Relaxed surfaces of CuAsS (Pnma)

Miller indices refer to the conventional cell with roughly a = 11.3 Å, b = 3.8 Å, c = 5.5 Å. A slab's termination, or an adsorbate's site, needn't be the most stable one. Unless it was free, the lattice is the bulk crystal's, which may come from another functional.

A (010) slab (12 As, 12 Cu and 12 S atoms), relaxed in r2SCAN+rVV10:
36
Lattice="5.3855 0 0 0 11.2975 0 0 0 23.5149" pbc="T T F"
As 4.727 5.516 6.9
As 3.351 11.165 6.9
S 4.613 1.73 6.991
S 3.465 7.379 6.991
Cu 3.525 3.556 7.611
Cu 4.553 9.205 7.611
As 1.93 0.173 8.845
As 0.763 5.821 8.845
Cu 0.334 1.952 8.935
S 1.759 3.766 8.917
Cu 2.359 7.6 8.935
S 0.934 9.415 8.917
S 4.47 1.892 10.839
Cu 3.048 3.68 10.787
As 4.59 5.491 10.815
S 3.608 7.54 10.839
Cu 5.03 9.329 10.787
As 3.488 11.14 10.815
As 1.897 0.157 12.699
Cu 0.356 1.968 12.728
S 1.777 3.757 12.675
As 0.796 5.806 12.699
Cu 2.337 7.617 12.728
S 0.915 9.406 12.675
S 4.452 1.882 14.598
Cu 3.027 3.697 14.58
S 3.627 7.531 14.598
Cu 5.052 9.346 14.58
As 4.623 5.476 14.67
As 3.456 11.125 14.67
Cu 0.832 2.093 15.904
Cu 1.86 7.742 15.904
S 1.92 3.918 16.524
S 0.773 9.567 16.524
As 2.034 0.133 16.615
As 0.659 5.781 16.615
